Relaxed surfaces of AgTa3Se6 (Cmc21)

Miller indices refer to the conventional cell with roughly a = 10.3 Å, b = 6.0 Å, c = 15.1 Å. A slab's termination, or an adsorbate's site, needn't be the most stable one. Unless it was free, the lattice is the bulk crystal's, which may come from another functional.

A (001) slab (2 Ag, 12 Se and 6 Ta atoms), relaxed in r2SCAN with the first 10 atoms held:
20
Lattice="6.06 0 0 -3.0277 5.2494 0 0 0 27.2876" pbc="T T F"
Se 0.974 1.686 10.707
Se 4.001 0.06 10.762
Se -1.947 3.496 10.762
Ag 2.002 3.466 12.418
Se 2.012 0.02 14.87
Se -0.988 1.753 14.87
Se 2.014 3.486 14.924
Ta 4.026 0.037 16.505
Ta -1.979 3.506 16.505
Ta 0.994 1.72 16.561
Se 1.018 1.762 7.452
Se 4.02 3.496 7.453
Se 1.02 5.229 7.453
Ta 5.039 1.746 9.068
Ta 2.023 3.503 9.123
Ta -1.006 5.238 9.068
Se 2.072 3.587 18.141
Se 4.955 1.756 18.192
Se -0.954 5.169 18.192
Ag 1.027 1.779 19.702
